Relaxed surfaces of CoVO4 (Cmcm)

Miller indices refer to the conventional cell with roughly a = 5.5 Å, b = 8.1 Å, c = 5.8 Å. A slab's termination, or an adsorbate's site, needn't be the most stable one. Unless it was free, the lattice is the bulk crystal's, which may come from another functional.

A (011) slab (8 Co, 32 O and 8 V atoms), relaxed in r2SCAN+U:
48
Lattice="5.4507 0 0 0 9.9636 0 0 0 23.9303" pbc="T T F"
O 5.443 1.708 7.201
O 5.445 6.471 7.417
O 1.393 9.017 7.473
O 4.053 9.019 7.476
V 5.448 8.17 7.974
Co 2.723 9.789 8.485
Co 5.445 5.132 8.564
V 5.446 1.785 8.781
O 5.443 3.415 9.251
O 1.491 0.946 9.433
O 3.952 0.948 9.438
O 5.447 8.075 9.648
O 2.72 3.271 9.73
O 1.251 5.726 9.745
O 4.189 5.727 9.744
O 2.722 8.429 9.679
V 2.72 4.816 10.285
Co 2.72 1.648 10.704
Co 5.445 6.687 10.859
V 2.72 8.433 11.335
O 2.719 0.066 11.714
O 2.72 4.74 11.921
O 1.459 2.362 11.987
O 3.977 2.362 11.987
O 5.444 5.212 12.03
O 1.254 7.591 11.964
O 4.186 7.591 11.963
O 5.444 9.886 12.235
V 5.443 1.52 12.615
Co 2.719 3.265 13.091
Co 5.443 8.305 13.246
V 5.444 5.136 13.666
O 1.464 4.227 14.206
O 3.976 4.224 14.207
O 5.444 6.682 14.22
O 5.44 1.523 14.271
O 2.714 1.877 14.302
O 1.222 9.006 14.516
O 4.211 9.005 14.512
O 2.721 6.537 14.698
V 2.717 8.167 15.169
Co 2.72 4.821 15.386
Co 5.441 0.163 15.464
V 2.716 1.782 15.976
O 1.321 0.933 16.477
O 4.112 0.935 16.475
O 2.716 3.482 16.533
O 2.72 8.244 16.749

A (011) slab (8 Co, 32 O and 8 V atoms, net moment 8 μB), relaxed in r2SCAN+U:
48
Lattice="5.4507 0 0 0 9.9636 0 0 0 23.9303" pbc="T T F"
O 5.447 1.381 7.061
O 5.442 6.445 7.271
O 1.398 8.963 7.43
O 4.036 8.965 7.429
V 5.442 8.126 7.905
Co 2.717 9.751 8.447
Co 5.444 5.153 8.456
V 5.444 1.68 8.604
O 5.439 3.396 8.759
O 1.482 0.943 9.347
O 3.955 0.945 9.342
O 5.441 8.029 9.571
O 2.719 3.306 9.704
O 2.716 8.346 9.719
O 1.275 5.751 9.791
O 4.157 5.75 9.79
V 2.718 4.853 10.31
Co 2.719 1.663 10.659
Co 5.445 6.686 10.869
V 2.72 8.422 11.361
O 2.721 0.073 11.689
O 1.462 2.355 11.945
O 3.977 2.354 11.949
O 2.72 4.754 11.949
O 5.443 5.2 12.004
O 1.253 7.598 12.006
O 4.189 7.598 12.004
O 5.446 9.879 12.257
V 5.445 1.53 12.588
Co 2.719 3.268 13.084
Co 5.445 8.291 13.29
V 5.444 5.102 13.643
O 5.447 1.598 14.232
O 1.436 4.202 14.161
O 4.005 4.202 14.163
O 5.445 6.649 14.247
O 2.721 1.924 14.383
O 1.23 9.008 14.6
O 4.209 9.007 14.602
O 2.725 6.556 15.184
V 2.719 8.272 15.338
Co 5.445 0.2 15.505
Co 2.717 4.802 15.496
V 2.72 1.827 16.05
O 1.314 0.988 16.524
O 4.128 0.99 16.524
O 2.719 3.509 16.681
O 2.718 8.571 16.881

A (011) slab (8 Co, 32 O and 8 V atoms, net moment 4 μB), relaxed in r2SCAN+U:
48
Lattice="5.4507 0 0 0 9.9636 0 0 0 23.9303" pbc="T T F"
O 5.44 1.515 7.108
O 5.426 6.463 7.352
O 1.384 9.001 7.435
O 4.037 9.01 7.439
V 5.432 8.159 7.93
Co 0.004 5.131 8.501
Co 2.709 9.776 8.459
V 5.433 1.722 8.669
O 5.403 3.4 8.97
O 1.473 0.948 9.38
O 3.941 0.946 9.379
O 5.442 8.058 9.594
O 2.705 3.3 9.716
O 2.714 8.354 9.715
O 1.299 5.763 9.783
O 4.16 5.764 9.765
V 2.726 4.848 10.31
Co 2.713 1.66 10.676
Co 5.446 6.686 10.861
V 2.72 8.423 11.356
O 2.72 0.071 11.702
O 1.461 2.36 11.955
O 3.975 2.362 11.957
O 2.722 4.757 11.951
O 5.439 5.194 12
O 1.251 7.591 11.995
O 4.188 7.591 11.992
O 5.445 9.88 12.248
V 5.444 1.528 12.593
Co 2.716 3.266 13.089
Co 0.001 8.292 13.274
V 5.434 5.105 13.641
O 5.448 1.599 14.234
O 1.41 4.188 14.168
O 3.999 4.189 14.186
O 0.009 6.652 14.233
O 2.721 1.895 14.356
O 1.241 9.005 14.571
O 4.223 9.007 14.569
O 2.767 6.553 14.981
V 2.732 8.231 15.281
Co 2.704 4.822 15.448
Co 0.005 0.177 15.49
V 2.731 1.793 16.02
O 4.127 0.945 16.51
O 1.329 0.95 16.515
O 2.736 3.489 16.598
O 2.728 8.439 16.842

A (011) slab (8 Co, 32 O and 8 V atoms, net moment 4 μB), relaxed in r2SCAN+U:
48
Lattice="5.4507 0 0 0 9.9636 0 0 0 23.9303" pbc="T T F"
O 5.45 1.609 7.102
O 0 6.492 7.369
O 1.386 9.037 7.427
O 4.057 9.025 7.429
V 5.449 8.171 7.948
Co 2.723 9.804 8.418
Co 5.446 5.147 8.513
V 5.448 1.757 8.672
O 5.443 3.416 9.051
O 1.487 0.958 9.365
O 3.952 0.96 9.359
O 5.447 8.082 9.613
O 2.717 3.311 9.698
O 1.26 5.746 9.76
O 4.179 5.746 9.758
O 2.716 8.269 9.772
V 2.72 4.847 10.292
Co 2.72 1.662 10.667
Co 5.445 6.695 10.875
V 2.719 8.42 11.382
O 2.722 0.089 11.683
O 1.472 2.374 11.938
O 3.97 2.372 11.937
O 2.719 4.751 11.932
O 5.444 5.199 12.02
O 1.243 7.583 12.016
O 4.196 7.582 12.012
O 5.447 9.866 12.269
V 5.446 1.535 12.57
Co 2.719 3.257 13.075
Co 5.443 8.291 13.285
V 5.442 5.103 13.659
O 5.444 1.688 14.18
O 1.449 4.203 14.193
O 3.985 4.2 14.193
O 2.716 1.87 14.334
O 5.443 6.638 14.255
O 1.223 8.995 14.592
O 4.208 8.994 14.593
O 2.72 6.54 14.876
V 2.716 8.193 15.277
Co 2.717 4.806 15.433
Co 5.442 0.15 15.533
V 2.716 1.782 15.999
O 1.326 0.925 16.523
O 4.107 0.929 16.521
O 2.714 3.463 16.583
O 2.717 8.329 16.849

A (011) slab with H added as an adsorbate (8 Co, 1 H, 32 O and 8 V atoms, net moment 13 μB), relaxed in r2SCAN+U with the first 16 atoms held:
49
Lattice="5.4507 0 0 0 9.9636 0 0 0 23.9303" pbc="T T F"
O 5.441 1.401 5.77
O -0.001 6.469 6.011
O 1.389 8.993 6.147
O 4.043 8.985 6.148
V 5.444 8.137 6.645
Co 2.718 9.778 7.138
Co 5.443 5.169 7.201
V 5.444 1.698 7.313
O 5.448 3.411 7.47
O 1.483 0.961 8.054
O 3.958 0.959 8.055
O 5.443 8.042 8.308
O 2.717 3.318 8.436
O 1.271 5.753 8.534
O 4.162 5.757 8.53
O 2.715 8.275 8.508
V 2.716 4.862 9.052
Co 2.737 1.674 9.391
Co 5.439 6.686 9.607
V 2.694 8.425 10.121
O 2.719 0.101 10.397
O 1.502 2.366 10.662
O 4.01 2.388 10.696
O 2.707 4.757 10.693
O 5.419 5.195 10.744
O 4.171 7.558 10.694
O 1.216 7.598 10.769
O 5.415 9.89 10.992
V 0.036 1.546 11.305
Co 2.743 3.292 11.845
Co 5.343 8.279 11.998
V 5.42 5.087 12.383
O 0.207 1.678 12.93
O 1.41 4.222 12.904
O 3.976 4.262 12.956
O 5.394 6.648 13.017
O 3.824 8.888 13.014
O 2.913 1.924 13.131
O 1.016 8.921 13.344
H 1.38 6.845 13.918
Co 0.306 0.28 14.291
Co 2.647 4.839 14.32
O 2.245 6.786 14.399
V 2.897 8.573 14.388
V 3.038 1.788 14.789
O 2.091 0.266 15.138
O 4.613 1.285 15.282
O 2.617 3.264 15.469
O 3.986 8.391 15.533

A (011) slab with H added as an adsorbate (8 Co, 1 H, 32 O and 8 V atoms, net moment 11 μB), relaxed in r2SCAN+U with the first 16 atoms held:
49
Lattice="5.4507 0 0 0 9.9636 0 0 0 23.9303" pbc="T T F"
O 5.441 1.401 5.77
O -0.001 6.469 6.011
O 1.389 8.993 6.147
O 4.043 8.985 6.148
V 5.444 8.137 6.645
Co 2.718 9.778 7.138
Co 5.443 5.169 7.201
V 5.444 1.698 7.313
O 5.448 3.411 7.47
O 1.483 0.961 8.054
O 3.958 0.959 8.055
O 5.443 8.042 8.308
O 2.717 3.318 8.436
O 1.271 5.753 8.534
O 4.162 5.757 8.53
O 2.715 8.275 8.508
V 2.716 4.862 9.054
Co 2.732 1.674 9.387
Co 5.439 6.686 9.612
V 2.701 8.425 10.122
O 2.719 0.102 10.397
O 1.492 2.368 10.655
O 4 2.388 10.68
O 2.702 4.757 10.694
O 5.421 5.193 10.749
O 4.175 7.563 10.71
O 1.225 7.596 10.765
O 5.426 9.879 10.945
V 0.023 1.533 11.257
Co 2.735 3.291 11.85
Co 5.373 8.302 11.997
V 5.421 5.093 12.39
O 0.141 1.613 12.894
O 1.4 4.208 12.915
O 3.973 4.268 12.954
O 5.413 6.662 13.011
O 2.895 1.926 13.138
O 3.907 8.935 13.076
O 1.085 8.928 13.316
H 1.405 6.837 13.885
Co 0.342 0.293 14.206
Co 2.651 4.821 14.336
O 2.273 6.774 14.359
V 2.917 8.565 14.407
V 3.066 1.757 14.793
O 2.061 0.239 15.129
O 4.645 1.265 15.267
O 2.671 3.243 15.472
O 3.934 8.348 15.604

A (011) slab with H added as an adsorbate (8 Co, 1 H, 32 O and 8 V atoms, net moment 13 μB), relaxed in r2SCAN+U with the first 16 atoms held:
49
Lattice="5.4507 0 0 0 9.9636 0 0 0 23.9303" pbc="T T F"
O 5.441 1.401 5.77
O -0.001 6.469 6.011
O 1.389 8.993 6.147
O 4.043 8.985 6.148
V 5.444 8.137 6.645
Co 2.718 9.778 7.138
Co 5.443 5.169 7.201
V 5.444 1.698 7.313
O 5.448 3.411 7.47
O 1.483 0.961 8.054
O 3.958 0.959 8.055
O 5.443 8.042 8.308
O 2.717 3.318 8.436
O 1.271 5.753 8.534
O 4.162 5.757 8.53
O 2.715 8.275 8.508
V 2.718 4.86 9.054
Co 2.72 1.669 9.393
Co 5.442 6.693 9.614
V 2.724 8.425 10.119
O 2.722 0.099 10.407
O 1.465 2.358 10.684
O 3.975 2.362 10.688
O 2.724 4.74 10.692
O 5.44 5.209 10.731
O 1.243 7.591 10.737
O 4.195 7.599 10.762
O 5.447 9.901 11.014
V 5.445 1.557 11.325
Co 2.723 3.278 11.847
Co 0.031 8.29 12.021
V 0.001 5.107 12.375
O 1.42 4.192 12.889
O 4.03 4.201 12.905
O 5.434 1.693 12.97
O 0.037 6.66 12.987
O 2.713 1.947 13.218
O 1.344 9.021 13.214
O 4.31 9.025 13.408
O 2.777 6.652 13.931
V 2.755 8.302 14.09
Co 0.093 0.228 14.191
Co 2.716 4.844 14.217
V 2.636 1.925 14.88
O 1.255 1.029 15.375
O 4.149 1.068 15.46
O 2.596 3.456 15.535
O 2.655 8.642 15.64
H 4.623 1.398 16.232

A (011) slab with H added as an adsorbate (8 Co, 1 H, 32 O and 8 V atoms, net moment 13 μB), relaxed in r2SCAN+U with the first 16 atoms held:
49
Lattice="5.4507 0 0 0 9.9636 0 0 0 23.9303" pbc="T T F"
O 5.441 1.401 5.77
O -0.001 6.469 6.011
O 1.389 8.993 6.147
O 4.043 8.985 6.148
V 5.444 8.137 6.645
Co 2.718 9.778 7.138
Co 5.443 5.169 7.201
V 5.444 1.698 7.313
O 5.448 3.411 7.47
O 1.483 0.961 8.054
O 3.958 0.959 8.055
O 5.443 8.042 8.308
O 2.717 3.318 8.436
O 1.271 5.753 8.534
O 4.162 5.757 8.53
O 2.715 8.275 8.508
V 2.72 4.863 9.052
Co 2.738 1.67 9.421
Co 5.43 6.701 9.613
V 2.69 8.417 10.112
O 2.734 0.105 10.439
O 1.516 2.391 10.744
O 4.011 2.392 10.745
O 2.756 4.75 10.698
O 4.107 7.52 10.701
O 1.214 7.618 10.72
O 0.034 5.252 10.808
O 5.441 9.954 11.01
V 0.038 1.583 11.4
Co 2.78 3.31 11.866
Co 5.357 8.359 12.011
V 0.083 5.19 12.442
O 4.082 4.293 12.942
O 0.103 1.631 13.041
O 1.53 4.299 12.959
O 0.116 6.733 13.104
O 2.806 2.016 13.267
O 4.352 9.136 13.613
H 0.894 7.976 14.01
O 1.371 8.823 14.205
Co 2.824 4.868 14.282
O 2.969 6.649 14.296
Co 0.149 0.331 14.552
V 3.146 8.317 14.621
V 2.844 1.974 14.933
O 1.482 1.132 15.519
O 4.244 1.163 15.476
O 2.824 3.647 15.54
O 3.512 8.506 16.14

A (011) slab with H added as an adsorbate (8 Co, 1 H, 32 O and 8 V atoms, net moment 13 μB), relaxed in r2SCAN+U with the first 16 atoms held:
49
Lattice="5.4507 0 0 0 9.9636 0 0 0 23.9303" pbc="T T F"
O 5.441 1.401 5.77
O -0.001 6.469 6.011
O 1.389 8.993 6.147
O 4.043 8.985 6.148
V 5.444 8.137 6.645
Co 2.718 9.778 7.138
Co 5.443 5.169 7.201
V 5.444 1.698 7.313
O 5.448 3.411 7.47
O 1.483 0.961 8.054
O 3.958 0.959 8.055
O 5.443 8.042 8.308
O 2.717 3.318 8.436
O 1.271 5.753 8.534
O 4.162 5.757 8.53
O 2.715 8.275 8.508
V 2.72 4.864 9.051
Co 2.743 1.669 9.42
Co 5.429 6.704 9.613
V 2.69 8.417 10.112
O 2.744 0.108 10.438
O 1.522 2.387 10.749
O 2.756 4.746 10.698
O 4.104 7.531 10.682
O 1.21 7.614 10.728
O 4.027 2.391 10.752
O 0.028 5.257 10.813
O 0.008 0.009 11.029
V 0.049 1.594 11.413
Co 2.79 3.311 11.874
Co 5.386 8.339 12.028
V 0.086 5.186 12.446
O 1.533 4.288 12.953
O 4.084 4.294 12.953
O 0.14 1.647 13.076
O 0.14 6.718 13.124
O 2.829 2.028 13.287
O 4.293 9.091 13.56
H 0.856 7.953 14.113
Co 2.811 4.879 14.28
O 2.969 6.642 14.32
O 1.32 8.799 14.312
Co 0.109 0.407 14.538
V 3.131 8.321 14.617
V 2.863 2.015 14.958
O 1.584 1.104 15.529
O 4.311 1.244 15.508
O 2.762 3.673 15.564
O 3.592 8.541 16.111

A (011) slab with H added as an adsorbate (8 Co, 1 H, 32 O and 8 V atoms, net moment 9 μB), relaxed in r2SCAN+U with the first 16 atoms held:
49
Lattice="5.4507 0 0 0 9.9636 0 0 0 23.9303" pbc="T T F"
O 5.441 1.401 5.77
O -0.001 6.469 6.011
O 1.389 8.993 6.147
O 4.043 8.985 6.148
V 5.444 8.137 6.645
Co 2.718 9.778 7.138
Co 5.443 5.169 7.201
V 5.444 1.698 7.313
O 5.448 3.411 7.47
O 1.483 0.961 8.054
O 3.958 0.959 8.055
O 5.443 8.042 8.308
O 2.717 3.318 8.436
O 1.271 5.753 8.534
O 4.162 5.757 8.53
O 2.715 8.275 8.508
V 2.719 4.861 9.057
Co 2.719 1.675 9.395
Co 5.446 6.686 9.614
V 2.724 8.427 10.115
O 2.722 0.099 10.41
O 1.467 2.377 10.679
O 3.976 2.377 10.683
O 2.725 4.763 10.698
O 1.249 7.59 10.742
O 4.199 7.595 10.743
O 5.441 5.205 10.752
O 0.003 9.888 10.984
V 5.446 1.547 11.313
Co 2.723 3.295 11.838
Co 0.008 8.289 11.996
V 5.448 5.101 12.398
O 5.436 1.646 12.947
O 1.427 4.198 12.923
O 4.018 4.192 12.943
O 0.015 6.666 12.987
O 2.706 1.86 13.083
O 1.261 9.005 13.291
O 4.242 9.021 13.319
O 2.751 6.577 13.512
V 2.753 8.178 13.98
Co 0.055 0.109 14.219
Co 2.729 4.905 14.231
V 2.663 1.839 14.726
O 1.317 0.922 15.283
O 2.637 3.396 15.33
O 4.206 0.947 15.358
O 2.75 8.262 15.57
H 4.734 1.396 16.034

A (011) slab with H added as an adsorbate (8 Co, 1 H, 32 O and 8 V atoms, net moment 15 μB), relaxed in r2SCAN+U with the first 16 atoms held:
49
Lattice="5.4507 0 0 0 9.9636 0 0 0 23.9303" pbc="T T F"
O 5.441 1.401 5.77
O -0.001 6.469 6.011
O 1.389 8.993 6.147
O 4.043 8.985 6.148
V 5.444 8.137 6.645
Co 2.718 9.778 7.138
Co 5.443 5.169 7.201
V 5.444 1.698 7.313
O 5.448 3.411 7.47
O 1.483 0.961 8.054
O 3.958 0.959 8.055
O 5.443 8.042 8.308
O 2.717 3.318 8.436
O 1.271 5.753 8.534
O 4.162 5.757 8.53
O 2.715 8.275 8.508
V 2.719 4.863 9.05
Co 2.718 1.663 9.408
Co 5.446 6.702 9.623
V 2.722 8.415 10.114
O 2.717 0.106 10.44
O 1.473 2.394 10.717
O 3.965 2.395 10.72
O 2.725 4.744 10.704
O 1.285 7.565 10.728
O 4.162 7.569 10.728
O 5.442 5.251 10.785
O 5.443 0.042 11.002
V 5.444 1.612 11.392
Co 2.721 3.29 11.837
Co 0.002 8.317 12.092
V 5.448 5.108 12.423
O 1.466 4.22 12.937
O 3.986 4.215 12.948
O 5.438 1.697 13.057
O 2.714 1.943 13.25
O 0.005 6.568 13.152
O 1.291 9.097 13.64
O 4.197 9.139 13.672
O 2.753 6.661 14.125
Co 2.721 4.925 14.19
Co 0.051 0.274 14.413
V 2.749 8.393 14.38
V 2.681 1.991 14.884
O 1.325 1.155 15.451
O 2.669 3.604 15.465
O 4.223 1.177 15.561
O 2.739 8.678 15.939
H 4.768 1.711 16.156

A (011) slab with H added as an adsorbate (8 Co, 1 H, 32 O and 8 V atoms, net moment 15 μB), relaxed in r2SCAN+U with the first 16 atoms held:
49
Lattice="5.4507 0 0 0 9.9636 0 0 0 23.9303" pbc="T T F"
O 5.441 1.401 5.77
O -0.001 6.469 6.011
O 1.389 8.993 6.147
O 4.043 8.985 6.148
V 5.444 8.137 6.645
Co 2.718 9.778 7.138
Co 5.443 5.169 7.201
V 5.444 1.698 7.313
O 5.448 3.411 7.47
O 1.483 0.961 8.054
O 3.958 0.959 8.055
O 5.443 8.042 8.308
O 2.717 3.318 8.436
O 1.271 5.753 8.534
O 4.162 5.757 8.53
O 2.715 8.275 8.508
V 2.719 4.874 9.055
Co 2.718 1.671 9.361
Co 5.446 6.687 9.629
V 2.722 8.427 10.116
O 2.722 0.093 10.404
O 1.421 2.33 10.602
O 4.019 2.326 10.598
O 2.723 4.889 10.679
O 5.439 5.227 10.821
O 1.245 7.607 10.782
O 4.202 7.612 10.78
O 0.003 9.881 10.992
V 5.445 1.551 11.275
Co 2.72 3.288 11.842
Co 0.005 8.338 12.015
V 5.439 5.204 12.474
O 5.435 1.713 12.944
O 1.387 4.319 13.069
O 4.046 4.317 13.082
O 0.003 6.767 13.051
O 2.717 1.901 13.359
O 1.261 9.091 13.374
O 4.227 9.107 13.388
O 2.732 6.663 14.046
V 2.746 8.373 14.126
Co 0.034 0.259 14.247
Co 2.708 4.896 14.27
V 2.653 1.936 14.963
O 1.251 1.065 15.407
O 4.228 1.071 15.492
O 2.647 3.569 15.535
O 2.747 8.747 15.662
H 4.832 1.517 16.106

A (011) slab with H added as an adsorbate (8 Co, 1 H, 32 O and 8 V atoms, net moment 11 μB), relaxed in r2SCAN+U with the first 16 atoms held:
49
Lattice="5.4507 0 0 0 9.9636 0 0 0 23.9303" pbc="T T F"
O 5.441 1.401 5.77
O -0.001 6.469 6.011
O 1.389 8.993 6.147
O 4.043 8.985 6.148
V 5.444 8.137 6.645
Co 2.718 9.778 7.138
Co 5.443 5.169 7.201
V 5.444 1.698 7.313
O 5.448 3.411 7.47
O 1.483 0.961 8.054
O 3.958 0.959 8.055
O 5.443 8.042 8.308
O 2.717 3.318 8.436
O 1.271 5.753 8.534
O 4.162 5.757 8.53
O 2.715 8.275 8.508
V 2.719 4.86 9.052
Co 2.719 1.668 9.394
Co 5.446 6.691 9.614
V 2.723 8.422 10.118
O 2.721 0.094 10.41
O 1.466 2.362 10.682
O 3.972 2.36 10.686
O 2.726 4.745 10.69
O 5.444 5.207 10.729
O 1.25 7.589 10.757
O 4.198 7.594 10.755
O 0.002 9.88 11.015
V 5.445 1.542 11.328
Co 2.722 3.272 11.826
Co 0.006 8.287 12.026
V 0.001 5.101 12.372
O 1.424 4.188 12.884
O 4.031 4.188 12.89
O 5.437 1.662 12.957
O 0.006 6.656 12.99
O 2.71 1.917 13.162
O 1.252 9.019 13.337
O 4.24 9.037 13.355
O 2.745 6.648 14.009
V 2.751 8.302 14.136
Co 0.047 0.143 14.247
Co 2.729 4.821 14.212
V 2.665 1.857 14.815
O 1.283 0.982 15.321
O 4.228 0.996 15.404
O 2.659 3.383 15.482
O 2.763 8.657 15.682
H 4.779 1.461 16.049

A (011) slab with H added as an adsorbate (8 Co, 1 H, 32 O and 8 V atoms, net moment 9 μB), relaxed in r2SCAN+U with the first 16 atoms held:
49
Lattice="5.4507 0 0 0 9.9636 0 0 0 23.9303" pbc="T T F"
O 5.441 1.401 5.77
O -0.001 6.469 6.011
O 1.389 8.993 6.147
O 4.043 8.985 6.148
V 5.444 8.137 6.645
Co 2.718 9.778 7.138
Co 5.443 5.169 7.201
V 5.444 1.698 7.313
O 5.448 3.411 7.47
O 1.483 0.961 8.054
O 3.958 0.959 8.055
O 5.443 8.042 8.308
O 2.717 3.318 8.436
O 1.271 5.753 8.534
O 4.162 5.757 8.53
O 2.715 8.275 8.508
V 2.719 4.861 9.054
Co 2.723 1.673 9.394
Co 5.444 6.685 9.615
V 2.717 8.424 10.117
O 2.719 0.093 10.409
O 1.472 2.367 10.674
O 3.98 2.368 10.68
O 2.724 4.763 10.691
O 5.444 5.201 10.741
O 1.243 7.587 10.757
O 4.189 7.586 10.757
O 5.441 9.867 11.012
V 0.001 1.537 11.313
Co 2.727 3.28 11.832
Co 5.442 8.275 12.016
V 5.448 5.093 12.385
O 0.017 1.668 12.934
O 1.435 4.209 12.904
O 4.015 4.207 12.909
O 0.002 6.655 12.997
O 2.733 1.894 13.099
O 1.266 8.994 13.314
O 4.193 8.999 13.364
O 2.744 6.7 13.835
V 2.709 8.309 14.071
Co 2.717 4.862 14.247
Co 0.008 0.204 14.288
V 2.746 1.83 14.764
O 1.387 0.839 15.318
O 4.149 0.936 15.306
O 2.705 3.395 15.403
O 2.629 8.452 15.806
H 2.331 9.355 16.056

A (011) slab with H added as an adsorbate (8 Co, 1 H, 32 O and 8 V atoms, net moment 15 μB), relaxed in r2SCAN+U with the first 16 atoms held:
49
Lattice="5.4507 0 0 0 9.9636 0 0 0 23.9303" pbc="T T F"
O 5.441 1.401 5.77
O -0.001 6.469 6.011
O 1.389 8.993 6.147
O 4.043 8.985 6.148
V 5.444 8.137 6.645
Co 2.718 9.778 7.138
Co 5.443 5.169 7.201
V 5.444 1.698 7.313
O 5.448 3.411 7.47
O 1.483 0.961 8.054
O 3.958 0.959 8.055
O 5.443 8.042 8.308
O 2.717 3.318 8.436
O 1.271 5.753 8.534
O 4.162 5.757 8.53
O 2.715 8.275 8.508
V 2.719 4.862 9.051
Co 2.723 1.664 9.41
Co 5.445 6.701 9.622
V 2.718 8.414 10.113
O 2.718 0.104 10.442
O 1.481 2.393 10.715
O 3.97 2.394 10.721
O 2.724 4.746 10.701
O 1.282 7.565 10.73
O 4.155 7.563 10.729
O 5.444 5.254 10.79
O 5.44 0.024 11
V 0.001 1.602 11.38
Co 2.725 3.289 11.842
Co 5.44 8.313 12.088
V 5.446 5.119 12.428
O 1.466 4.238 12.938
O 3.978 4.238 12.944
O 0.016 1.683 13.036
O 2.728 1.967 13.245
O 5.45 6.583 13.157
O 1.305 9.085 13.64
O 4.155 9.092 13.703
Co 2.717 4.9 14.214
O 2.737 6.724 14.152
V 2.707 8.393 14.366
Co 0.006 0.347 14.467
V 2.741 1.971 14.895
O 1.39 1.059 15.497
O 4.138 1.159 15.473
O 2.705 3.655 15.472
O 2.625 8.641 16.088
H 2.303 9.539 16.314

A (011) slab with H added as an adsorbate (8 Co, 1 H, 32 O and 8 V atoms, net moment 13 μB), relaxed in r2SCAN+U with the first 16 atoms held:
49
Lattice="5.4507 0 0 0 9.9636 0 0 0 23.9303" pbc="T T F"
O 5.441 1.401 5.77
O -0.001 6.469 6.011
O 1.389 8.993 6.147
O 4.043 8.985 6.148
V 5.444 8.137 6.645
Co 2.718 9.778 7.138
Co 5.443 5.169 7.201
V 5.444 1.698 7.313
O 5.448 3.411 7.47
O 1.483 0.961 8.054
O 3.958 0.959 8.055
O 5.443 8.042 8.308
O 2.717 3.318 8.436
O 1.271 5.753 8.534
O 4.162 5.757 8.53
O 2.715 8.275 8.508
V 2.719 4.859 9.054
Co 2.723 1.67 9.394
Co 5.444 6.689 9.612
V 2.719 8.423 10.119
O 2.719 0.093 10.407
O 1.48 2.362 10.68
O 3.974 2.361 10.685
O 2.723 4.749 10.69
O 5.442 5.196 10.738
O 1.244 7.582 10.75
O 4.193 7.584 10.754
O 5.442 9.859 11.035
V 0.002 1.535 11.32
Co 2.727 3.257 11.838
Co 5.448 8.272 12.02
V 5.447 5.097 12.376
O 0.018 1.725 12.927
O 1.448 4.226 12.906
O 3.997 4.223 12.917
O 0.004 6.638 12.989
O 2.728 1.955 13.2
O 1.322 8.938 13.271
O 4.172 8.952 13.332
O 2.746 6.629 13.957
V 2.723 8.299 14.047
Co 2.715 4.829 14.223
Co 0.01 0.327 14.344
V 2.739 1.94 14.892
O 4.108 1.162 15.429
O 1.461 0.973 15.461
O 2.674 3.65 15.5
O 2.65 8.629 15.747
H 2.276 9.53 15.946

A (011) slab with H added as an adsorbate (8 Co, 1 H, 32 O and 8 V atoms, net moment 15.1 μB), relaxed in r2SCAN+U with the first 16 atoms held:
49
Lattice="5.4507 0 0 0 9.9636 0 0 0 23.9303" pbc="T T F"
O 5.441 1.401 5.77
O -0.001 6.469 6.011
O 1.389 8.993 6.147
O 4.043 8.985 6.148
V 5.444 8.137 6.645
Co 2.718 9.778 7.138
Co 5.443 5.169 7.201
V 5.444 1.698 7.313
O 5.448 3.411 7.47
O 1.483 0.961 8.054
O 3.958 0.959 8.055
O 5.443 8.042 8.308
O 2.717 3.318 8.436
O 1.271 5.753 8.534
O 4.162 5.757 8.53
O 2.715 8.275 8.508
V 2.719 4.873 9.056
Co 2.719 1.672 9.36
Co 5.444 6.688 9.63
V 2.718 8.428 10.117
O 2.718 0.092 10.402
O 1.419 2.329 10.588
O 4.019 2.324 10.597
O 2.723 4.889 10.681
O 5.444 5.232 10.821
O 1.239 7.61 10.786
O 4.195 7.608 10.785
O 5.441 9.869 10.998
V 5.449 1.545 11.27
Co 2.721 3.28 11.837
Co 5.444 8.333 12.021
V 0 5.212 12.474
O 0.016 1.713 12.93
O 1.405 4.348 13.072
O 4.056 4.339 13.078
O 0.006 6.774 13.058
O 2.728 1.938 13.338
O 1.287 9.072 13.367
O 4.183 9.074 13.435
O 2.742 6.727 14.006
V 2.708 8.375 14.122
Co 0.007 0.333 14.312
Co 2.729 4.868 14.287
V 2.744 1.926 14.956
O 1.369 0.947 15.444
O 4.164 1.059 15.409
O 2.714 3.618 15.546
O 2.599 8.622 15.831
H 2.202 9.511 16.026

A (011) slab with H added as an adsorbate (8 Co, 1 H, 32 O and 8 V atoms, net moment 15 μB), relaxed in r2SCAN+U with the first 16 atoms held:
49
Lattice="5.4507 0 0 0 9.9636 0 0 0 23.9303" pbc="T T F"
O 5.441 1.401 5.77
O -0.001 6.469 6.011
O 1.389 8.993 6.147
O 4.043 8.985 6.148
V 5.444 8.137 6.645
Co 2.718 9.778 7.138
Co 5.443 5.169 7.201
V 5.444 1.698 7.313
O 5.448 3.411 7.47
O 1.483 0.961 8.054
O 3.958 0.959 8.055
O 5.443 8.042 8.308
O 2.717 3.318 8.436
O 1.271 5.753 8.534
O 4.162 5.757 8.53
O 2.715 8.275 8.508
V 2.742 4.865 9.047
Co 2.748 1.689 9.4
Co 0.087 6.723 9.651
V 2.816 8.454 10.129
O 2.791 0.12 10.408
O 1.527 2.391 10.704
O 4.014 2.383 10.692
O 2.78 4.771 10.691
O 0.045 5.192 10.782
O 4.314 7.637 10.787
O 1.403 7.659 10.86
O 0.075 9.905 11.075
V 0.048 1.58 11.345
Co 2.777 3.294 11.859
Co 0.099 8.33 12.076
V 0.047 5.137 12.423
O 1.502 4.272 12.933
O 0.062 1.784 12.951
O 4.045 4.273 12.958
O 0.079 6.687 13.022
O 2.768 2.004 13.239
O 1.409 9.002 13.326
O 4.261 9.009 13.38
O 2.816 6.684 14.008
V 2.801 8.357 14.09
Co 2.758 4.887 14.253
Co 0.028 0.413 14.387
V 2.759 2.001 14.931
O 1.496 1.008 15.504
O 4.142 1.265 15.479
O 2.67 3.711 15.53
O 2.731 8.703 15.784
H 2.294 9.581 15.973
